Relaxed surfaces of Nb3GaC2 (P63/mmc)

Miller indices refer to the conventional cell with roughly a = 3.1 Å, c = 19.1 Å. A slab's termination, or an adsorbate's site, needn't be the most stable one. Unless it was free, the lattice is the bulk crystal's, which may come from another functional.

A (0001) slab with Ga2 beyond the crystal's formula (C8Ga6Nb12), relaxed in r2SCAN:
26
Lattice="3.1221 0 0 0 5.4076 0 0 0 33.7466" pbc="T T F"
Ga 0.004 0.003 7.371
Ga 1.558 2.706 7.37
Nb 0 1.799 9.566
Nb 1.562 4.503 9.567
C 1.561 0.9 10.809
C 0.001 3.604 10.809
Nb 1.561 2.703 12.134
Nb 0 5.407 12.135
C 0 1.802 13.447
C 1.561 4.505 13.447
Nb 1.561 0.901 14.684
Nb 0 3.605 14.684
Ga 3.122 0.001 16.873
Ga 1.562 2.704 16.873
Nb 1.561 0.901 19.063
Nb 0 3.605 19.063
C 0 1.802 20.3
C 1.561 4.506 20.3
Nb 3.122 0 21.612
Nb 1.561 2.704 21.612
C 1.561 0.901 22.938
C 3.121 3.605 22.938
Nb 0 1.801 24.18
Nb 1.56 4.505 24.18
Ga 3.115 0.005 26.376
Ga 1.566 2.708 26.377
